Relaxed structures: P4/nmm PbBrF(001) on I-42d AgInTe2(001)

5 cells of PbBrF(001) on 2 of AgInTe2(001), with [2-10] along [110]; the film is strained by −1.6% and −1.6% in the plane and +2.8% along its normal. The learned potential PET-MAD placed the film on the substrate, for up to three pairs of terminations. DFT then relaxed up to 6 Å on each side of the interface, with the rest of the substrate held and the rest of the film rigid, and the same atoms of each slab alone.

The interface (14 Ag, 30 Br, 30 F, 14 In, 30 Pb and 28 Te atoms), relaxed in r2SCAN+rVV10:
146
Lattice="6.4964 6.4964 0 -6.4964 6.4964 0 0 0 60.48" pbc="T T F"
Te -1.902 5.431 6.651
Te 4.595 5.431 6.651
Ag -2.347 3.596 8.514
Ag -2.347 10.092 8.514
In -0.509 6.089 8.812
In 5.988 6.089 8.812
Te 1.646 4.731 9.956
Te 1.646 11.228 9.956
Te -1.735 8.142 10.274
Te 4.761 8.142 10.274
In 0.046 3.262 11.744
Ag -3.434 6.338 11.713
Ag 3.062 6.338 11.713
In 0.046 9.759 11.744
Te -1.624 4.9 13.308
Te 4.872 4.9 13.308
Te -4.872 8.093 13.308
Te 1.624 8.093 13.308
Ag 0 0 14.894
In -3.248 3.248 14.894
In 3.248 3.248 14.894
Ag 0 6.496 14.894
Te -1.596 1.624 16.481
Te 1.596 4.872 16.481
Te -1.596 8.12 16.481
Te 1.596 11.369 16.481
Ag 0 3.248 18.067
In -3.248 6.496 18.067
In 3.248 6.496 18.067
Ag 0 9.745 18.067
Te 1.624 1.652 19.653
Te -1.624 4.845 19.653
Te 1.624 8.148 19.653
Te -1.624 11.341 19.653
In 0 0 21.24
Ag -3.248 3.248 21.24
Ag 3.248 3.248 21.24
In 0 6.496 21.24
Te -4.845 4.872 22.826
Te 1.652 4.872 22.826
Te -1.652 8.12 22.826
Te 4.845 8.12 22.826
In 0.031 3.192 24.398
Ag -3.374 6.641 24.446
Ag 3.131 6.634 24.446
In 0.016 9.702 24.402
Te 4.879 4.935 25.905
Te -1.564 4.976 25.876
Te 1.482 1.565 26.171
Te 1.518 8.099 26.164
In -3.658 3.778 27.326
In 2.796 3.715 27.379
Ag 0.39 5.69 27.608
Ag 0.344 12.092 27.633
Te -4.253 5.229 29.453
Te 2.186 5.172 29.503
Br -1.08 1.626 32.643
Br 2.838 2.893 32.687
Br -2.348 5.538 32.702
Br 1.501 6.864 32.692
Br 0.179 10.716 32.699
Pb 0.219 4.227 33.968
Pb 4.126 5.529 33.976
Pb -4.985 6.835 33.983
Pb -1.089 8.137 33.997
Pb 2.816 9.429 33.975
F 0.863 2.274 35.444
F -1.721 3.575 35.442
F 2.165 4.878 35.446
F 6.055 6.184 35.447
F 3.47 7.488 35.444
F -4.33 4.879 35.451
F -0.423 6.164 35.458
F -3.042 7.474 35.463
F 0.879 8.786 35.462
F -1.739 10.087 35.465
Pb -1.084 1.633 36.931
Pb 2.812 2.934 36.933
Pb -2.379 5.528 36.927
Pb 1.518 6.825 36.923
Pb 0.221 10.727 36.934
Br 0.218 4.23 38.167
Br 4.116 5.529 38.167
Br -4.979 6.828 38.167
Br -1.081 8.128 38.167
Br 2.816 9.427 38.167
Br -1.082 1.631 40.487
Br 2.816 2.93 40.487
Br -2.381 5.528 40.487
Br 1.516 6.828 40.487
Br 0.217 10.726 40.487
Pb 0.218 4.228 41.723
Pb 4.116 5.527 41.723
Pb -4.979 6.826 41.723
Pb -1.081 8.126 41.723
Pb 2.816 9.425 41.723
F 0.868 2.281 43.208
F -1.732 3.58 43.208
F -4.329 4.879 43.208
F 2.166 4.879 43.208
F -0.432 6.178 43.208
F 6.064 6.179 43.208
F -3.031 7.478 43.208
F 3.466 7.478 43.208
F 0.866 8.777 43.208
F -1.731 10.076 43.208
Pb -1.082 1.63 44.69
Pb 2.816 2.929 44.69
Pb -2.381 5.528 44.69
Pb 1.517 6.827 44.69
Pb 0.218 10.725 44.69
Br 0.218 4.23 45.929
Br 4.116 5.529 45.929
Br -4.979 6.828 45.929
Br -1.081 8.128 45.929
Br 2.816 9.427 45.929
Br -1.082 1.631 48.248
Br 2.816 2.93 48.248
Br -2.381 5.528 48.248
Br 1.516 6.828 48.248
Br 0.217 10.726 48.248
Pb 0.22 4.228 49.502
Pb 4.118 5.527 49.502
Pb -4.977 6.826 49.502
Pb -1.079 8.125 49.502
Pb 2.819 9.425 49.502
F 0.869 2.283 50.987
F -1.729 3.583 50.992
F -4.328 4.882 50.987
F 2.169 4.882 50.992
F -0.43 6.181 50.987
F 6.066 6.181 50.992
F -3.029 7.48 50.992
F 3.467 7.481 50.987
F 0.869 8.78 50.992
F -1.73 10.079 50.987
Pb -1.085 1.622 52.481
Pb 2.813 2.921 52.481
Pb -2.384 5.52 52.481
Pb 1.514 6.819 52.481
Pb 0.214 10.717 52.481
Br 0.219 4.232 53.802
Br 4.117 5.531 53.802
Br -4.978 6.831 53.802
Br -1.08 8.13 53.802
Br 2.818 9.429 53.802

The strained slab of P4/nmm PbBrF(001) alone (30 Br, 30 F and 30 Pb atoms), relaxed in r2SCAN+rVV10:
90
Lattice="6.4964 6.4964 0 -6.4964 6.4964 0 0 0 34.56" pbc="T T F"
Br -1.081 1.628 6.73
Br 2.817 2.927 6.732
Br -2.379 5.525 6.731
Br 1.52 6.825 6.73
Br 0.219 10.722 6.729
Pb 0.218 4.228 8.036
Pb 4.115 5.527 8.037
Pb -4.98 6.827 8.034
Pb -1.081 8.126 8.033
Pb 2.816 9.427 8.036
F 0.868 2.279 9.509
F -1.73 3.579 9.51
F -4.329 4.878 9.51
F 2.167 4.878 9.512
F -0.43 6.177 9.51
F 6.066 6.177 9.509
F -3.029 7.477 9.51
F 3.466 7.476 9.51
F 0.867 8.777 9.51
F -1.73 10.073 9.509
Pb -1.081 1.63 10.988
Pb 2.817 2.929 10.989
Pb -2.379 5.527 10.989
Pb 1.518 6.828 10.99
Pb 0.219 10.725 10.989
Br 0.219 4.228 12.236
Br 4.117 5.528 12.236
Br -4.978 6.827 12.236
Br -1.081 8.126 12.236
Br 2.817 9.426 12.236
Br -1.081 1.629 14.556
Br 2.817 2.929 14.556
Br -2.381 5.527 14.556
Br 1.517 6.826 14.556
Br 0.218 10.724 14.556
Pb 0.219 4.226 15.792
Pb 4.117 5.526 15.792
Pb -4.978 6.825 15.792
Pb -1.08 8.124 15.792
Pb 2.817 9.424 15.792
F 0.869 2.279 17.277
F -1.731 3.579 17.277
F -4.329 4.878 17.277
F 2.167 4.878 17.277
F -0.431 6.177 17.277
F 6.064 6.177 17.277
F -3.031 7.477 17.277
F 3.467 7.476 17.277
F 0.867 8.776 17.277
F -1.73 10.075 17.277
Pb -1.081 1.629 18.759
Pb 2.817 2.928 18.759
Pb -2.38 5.527 18.759
Pb 1.518 6.826 18.759
Pb 0.219 10.724 18.759
Br 0.219 4.228 19.998
Br 4.117 5.528 19.998
Br -4.978 6.827 19.998
Br -1.081 8.126 19.998
Br 2.817 9.426 19.998
Br -1.081 1.629 22.317
Br 2.817 2.929 22.317
Br -2.381 5.527 22.317
Br 1.517 6.826 22.317
Br 0.218 10.724 22.317
Pb 0.221 4.226 23.571
Pb 4.119 5.526 23.571
Pb -4.976 6.825 23.571
Pb -1.078 8.124 23.571
Pb 2.82 9.423 23.571
F 0.87 2.282 25.056
F -1.728 3.581 25.061
F -4.327 4.881 25.056
F 2.17 4.881 25.061
F -0.429 6.18 25.056
F 6.067 6.18 25.061
F -3.028 7.479 25.061
F 3.468 7.479 25.056
F 0.87 8.778 25.061
F -1.729 10.078 25.056
Pb -1.084 1.621 26.55
Pb 2.814 2.92 26.55
Pb -2.383 5.519 26.55
Pb 1.514 6.818 26.55
Pb 0.215 10.716 26.55
Br 0.22 4.231 27.871
Br 4.118 5.53 27.871
Br -4.977 6.829 27.871
Br -1.079 8.129 27.871
Br 2.819 9.428 27.871
